Relaxed structures: P42/mnm TiO2(100) on I4/mmm Cs2HgO2(001)

4 cells of TiO2(100) on 3 of Cs2HgO2(001), with [001] along [1-10]; the film is strained by +4.2% and +0.8% in the plane and −2.4% along its normal. The learned potential PET-MAD placed the film on the substrate, for up to three pairs of terminations. DFT then relaxed up to 6 Å on each side of the interface, with the rest of the substrate held and the rest of the film rigid, and the same atoms of each slab alone.

The interface (18 Cs, 9 Hg, 82 O and 32 Ti atoms), relaxed in r2SCAN+rVV10:
141
Lattice="4.3577 4.3577 0 -8.7154 4.3577 0 0 0 53.76" pbc="T T F"
Cs -2.174 2.185 6.892
Cs 2.184 2.185 6.892
Cs -2.173 6.543 6.892
O 0.009 0.009 7.451
O -4.349 4.367 7.451
O 0.009 4.367 7.451
Hg 0.004 0.004 9.415
Hg -4.354 4.362 9.415
Hg 0.004 4.362 9.415
O 0 0 11.383
O -4.358 4.358 11.383
O 0 4.358 11.383
Cs -2.179 2.179 11.797
Cs 2.179 2.179 11.797
Cs -2.179 6.537 11.797
Cs 0 0 14.293
Cs -4.358 4.358 14.293
Cs 0 4.358 14.293
O -2.179 2.179 14.706
O 2.179 2.179 14.706
O -2.179 6.537 14.706
Hg -2.179 2.179 16.69
Hg 2.179 2.179 16.69
Hg -2.179 6.537 16.69
O -2.179 2.179 18.673
O 2.179 2.179 18.673
O -2.179 6.537 18.673
Cs 0 0 19.087
Cs -4.358 4.358 19.087
Cs 0 4.358 19.087
Cs -2.179 2.179 21.582
Cs 2.179 2.179 21.582
Cs -2.179 6.537 21.582
O 0.002 0.005 21.983
O -4.352 4.358 21.952
O 0.002 4.362 21.979
Hg -4.372 4.342 23.921
Hg -0.003 4.334 23.95
Hg 4.328 4.359 23.953
O -4.401 4.33 25.865
O -0.011 4.303 25.895
O 4.3 4.348 25.902
Cs -2.234 6.529 26.453
Cs -6.56 6.501 26.608
Cs -2.186 2.125 26.654
O -0.148 2.213 29.315
O -5.614 3.303 29.325
O 2.036 4.395 29.314
O -3.415 5.502 29.324
Ti -0.919 0.809 30.302
Ti 1.245 3.003 30.307
Ti -4.207 4.092 30.287
Ti -2.017 6.259 30.325
O 0.987 1.088 31.116
O 3.157 3.258 31.116
O -2.289 4.348 31.113
O -0.099 6.538 31.113
O -1.812 1.701 31.585
O 0.359 3.888 31.587
O -5.086 4.972 31.584
O -2.908 7.152 31.601
Ti -1.443 3.498 32.526
Ti -6.881 4.596 32.529
Ti 0.739 5.681 32.527
Ti -4.704 6.774 32.531
O -3.08 2.967 33.391
O -0.905 5.149 33.386
O -6.348 6.236 33.393
O -4.172 8.418 33.391
O -0.355 2.425 33.822
O -5.802 3.515 33.824
O 1.822 4.603 33.822
O -3.626 5.691 33.824
Ti -0.872 0.754 34.747
Ti 1.307 2.933 34.747
Ti -4.141 4.022 34.747
Ti -1.962 6.201 34.747
O 0.835 1.231 35.649
O -4.612 2.321 35.649
O 3.013 3.41 35.649
O -2.434 4.5 35.649
O -1.89 1.779 36.083
O 0.289 3.958 36.083
O -5.158 5.047 36.083
O -2.979 7.226 36.083
Ti -1.417 3.478 36.985
Ti -6.864 4.567 36.985
Ti 0.762 5.657 36.985
Ti -4.685 6.746 36.985
O -3.123 3.005 37.888
O -0.944 5.184 37.888
O -6.391 6.273 37.888
O -4.212 8.452 37.888
O -0.399 2.459 38.321
O -5.846 3.548 38.321
O 1.78 4.638 38.321
O -3.667 5.727 38.321
Ti -0.872 0.754 39.224
Ti 1.307 2.933 39.224
Ti -4.141 4.022 39.224
Ti -1.962 6.201 39.224
O 0.835 1.231 40.126
O -4.612 2.321 40.126
O 3.013 3.41 40.126
O -2.434 4.5 40.126
O -1.89 1.779 40.56
O 0.289 3.958 40.56
O -5.158 5.047 40.56
O -2.979 7.226 40.56
Ti -1.417 3.478 41.461
Ti -6.864 4.567 41.461
Ti 0.762 5.657 41.461
Ti -4.685 6.746 41.461
O -3.071 2.966 42.366
O -0.892 5.145 42.366
O -6.34 6.235 42.366
O -4.161 8.414 42.366
O -0.359 2.428 42.812
O -5.806 3.518 42.812
O 1.82 4.607 42.812
O -3.627 5.697 42.812
Ti -0.913 0.784 43.694
Ti 1.266 2.963 43.694
Ti -4.181 4.053 43.694
Ti -2.002 6.231 43.694
O 0.911 1.16 44.596
O 3.09 3.338 44.596
O -2.357 4.428 44.596
O -0.178 6.607 44.596
O -1.72 1.625 45.102
O 0.458 3.804 45.102
O -4.989 4.893 45.102
O -2.81 7.072 45.102
Ti -1.497 3.555 45.918
Ti -6.944 4.644 45.918
Ti 0.682 5.734 45.918
Ti -4.765 6.823 45.918
O -2.913 2.8 46.848
O -0.734 4.979 46.848
O -6.182 6.068 46.848
O -4.003 8.247 46.848

The strained slab of P42/mnm TiO2(100) alone (64 O and 32 Ti atoms), relaxed in r2SCAN+rVV10:
96
Lattice="4.3577 4.3577 0 -8.7154 4.3577 0 0 0 30.72" pbc="T T F"
O -0.198 2.265 6.619
O -5.648 3.353 6.62
O 1.981 4.444 6.619
O -3.468 5.531 6.619
Ti -0.957 0.846 7.548
Ti 1.222 3.025 7.548
Ti -4.23 4.11 7.548
Ti -2.051 6.289 7.548
O 0.97 1.094 8.377
O 3.149 3.273 8.377
O -2.296 4.365 8.377
O -0.117 6.544 8.376
O -1.828 1.716 8.873
O 0.351 3.894 8.873
O -5.098 4.982 8.873
O -2.919 7.161 8.873
Ti -1.464 3.515 9.769
Ti -6.905 4.611 9.769
Ti 0.715 5.694 9.769
Ti -4.726 6.789 9.769
O -3.098 2.982 10.657
O -0.919 5.16 10.657
O -6.366 6.25 10.657
O -4.187 8.429 10.657
O -0.369 2.434 11.1
O -5.817 3.523 11.101
O 1.81 4.613 11.1
O -3.638 5.701 11.1
Ti -0.884 0.762 12.003
Ti 1.295 2.941 12.003
Ti -4.153 4.03 12.003
Ti -1.974 6.209 12.003
O 0.823 1.239 12.905
O -4.624 2.329 12.905
O 3.002 3.418 12.905
O -2.446 4.508 12.905
O -1.902 1.787 13.339
O 0.277 3.966 13.339
O -5.17 5.055 13.339
O -2.991 7.234 13.339
Ti -1.429 3.486 14.24
Ti -6.876 4.575 14.24
Ti 0.75 5.665 14.24
Ti -4.697 6.754 14.24
O -3.135 3.013 15.143
O -0.956 5.192 15.143
O -6.403 6.281 15.143
O -4.224 8.46 15.143
O -0.411 2.467 15.577
O -5.858 3.556 15.577
O 1.768 4.646 15.577
O -3.679 5.735 15.577
Ti -0.884 0.762 16.479
Ti 1.295 2.941 16.479
Ti -4.153 4.03 16.479
Ti -1.974 6.209 16.479
O 0.823 1.239 17.381
O -4.624 2.329 17.381
O 3.002 3.418 17.381
O -2.446 4.508 17.381
O -1.902 1.787 17.815
O 0.277 3.966 17.815
O -5.17 5.055 17.815
O -2.991 7.234 17.815
Ti -1.429 3.486 18.716
Ti -6.876 4.575 18.716
Ti 0.75 5.665 18.716
Ti -4.697 6.754 18.716
O -3.083 2.974 19.621
O -0.904 5.153 19.621
O -6.351 6.243 19.621
O -4.173 8.422 19.621
O -0.371 2.436 20.067
O -5.818 3.526 20.067
O 1.808 4.615 20.067
O -3.639 5.705 20.067
Ti -0.924 0.792 20.95
Ti 1.254 2.971 20.95
Ti -4.193 4.061 20.95
Ti -2.014 6.239 20.95
O 0.9 1.168 21.851
O 3.078 3.346 21.851
O -2.369 4.436 21.851
O -0.19 6.615 21.851
O -1.732 1.633 22.358
O 0.446 3.812 22.358
O -5.001 4.901 22.358
O -2.822 7.08 22.358
Ti -1.509 3.563 23.173
Ti -6.956 4.652 23.173
Ti 0.67 5.742 23.173
Ti -4.777 6.831 23.173
O -2.925 2.808 24.103
O -0.746 4.987 24.103
O -6.194 6.076 24.103
O -4.015 8.255 24.103
